Relaxed structures: Ba0.5Sr0.5TiO3/KTaO3 on K0.5Ag0.5TaO3(001)

Each layer is strained to the substrate's lattice, and an alloy is one ordered cell. In a superlattice, the layers' middles were held while the interfaces relaxed.

A superlattice of the two layers (Ba5K13O72Sr6Ta13Ti11), relaxed in r2SCAN:
120
Lattice="5.598 0 0 0 5.598 0 0 0 47.6997" pbc="T T T"
O 1.383 1.406 0.042
O 4.215 1.406 0.042
O 1.384 4.193 0.042
O 4.215 4.193 0.042
O 0 0 1.985
Ba 2.799 0 1.993
Sr 0.001 2.799 2.001
O 2.799 2.799 1.974
Ti 0 0 3.926
O 1.38 1.425 3.951
O 4.219 1.426 3.95
Ti 2.799 2.799 3.97
O 1.379 4.173 3.951
O 4.219 4.173 3.951
O 0 0 5.922
Ba 2.799 0 5.921
Sr 0 2.799 5.923
O 2.799 2.799 5.917
Ti 0 0 7.887
O 1.378 1.421 7.887
O 4.22 1.421 7.887
Ti 2.799 2.799 7.887
O 1.378 4.177 7.887
O 4.22 4.177 7.887
O 0 0 9.859
Ba 2.799 0 9.859
Sr 0 2.799 9.859
O 2.799 2.799 9.859
Ti 0 0 11.831
O 1.378 1.421 11.831
O 4.22 1.421 11.83
Ti 2.799 2.799 11.831
O 1.378 4.177 11.831
O 4.22 4.177 11.83
O 0 0 13.802
Ba 2.799 0 13.802
Sr 0 2.799 13.802
O 2.799 2.799 13.802
Ti 0.001 0.001 15.773
O 1.38 1.421 15.775
O 4.221 1.422 15.776
Ti 2.8 2.8 15.773
O 1.378 4.177 15.775
O 4.22 4.179 15.775
O 0.002 0.002 17.75
Sr 0.001 2.8 17.743
O 2.801 2.801 17.75
Ba 2.8 0.002 17.774
Ti 0.001 0.002 19.705
O 1.367 1.435 19.712
O 4.234 1.435 19.711
Ti 2.8 2.801 19.705
O 1.367 4.166 19.712
O 4.234 4.166 19.712
Sr 0.001 2.801 21.546
K 2.8 0.002 21.613
O 0.001 0.002 21.715
O 2.801 2.8 21.715
Ta 0.001 0.001 23.671
O 1.383 1.418 23.66
O 4.217 1.418 23.66
Ta 2.8 2.8 23.671
O 1.383 4.182 23.659
O 4.217 4.182 23.66
O 0.001 0.001 25.686
K 2.8 0.001 25.684
K 0.001 2.8 25.696
O 2.799 2.8 25.686
Ta 0.001 0.001 27.687
O 1.4 1.4 27.688
O 4.199 1.4 27.687
Ta 2.8 2.8 27.687
O 1.4 4.2 27.688
O 4.199 4.2 27.687
O 0 0 29.691
K 2.799 0 29.691
K 0 2.799 29.691
O 2.8 2.799 29.691
Ta 0 0 31.693
O 1.399 1.4 31.693
O 4.198 1.399 31.694
Ta 2.799 2.799 31.693
O 1.4 4.199 31.693
O 4.199 4.198 31.694
O 0.001 0 33.694
K 2.799 0 33.694
K 0 2.799 33.694
O 2.798 2.799 33.694
Ta 0 0 35.695
O 1.399 1.4 35.696
O 4.198 1.399 35.694
Ta 2.799 2.799 35.695
O 1.4 4.199 35.696
O 4.199 4.198 35.694
K 2.799 0 37.696
O 5.597 0 37.696
K 0 2.799 37.696
O 2.8 2.799 37.696
Ta 0 0 39.711
O 1.4 1.402 39.695
O 4.196 1.4 39.695
Ta 2.799 2.799 39.678
O 1.402 4.198 39.695
O 4.198 4.196 39.695
O 0.001 0 41.693
K 2.799 0 41.695
K 0 2.799 41.696
O 2.799 2.799 41.694
Ta 0 0 43.729
O 1.403 1.399 43.697
O 4.199 1.402 43.697
Ta 2.8 2.799 43.66
O 1.4 4.196 43.697
O 4.196 4.199 43.697
O 0 0 45.7
K 2.799 0 45.71
K 0.001 2.799 45.713
O 2.8 2.799 45.688
Ti 0 0.001 47.642
Ta 2.8 2.799 47.637
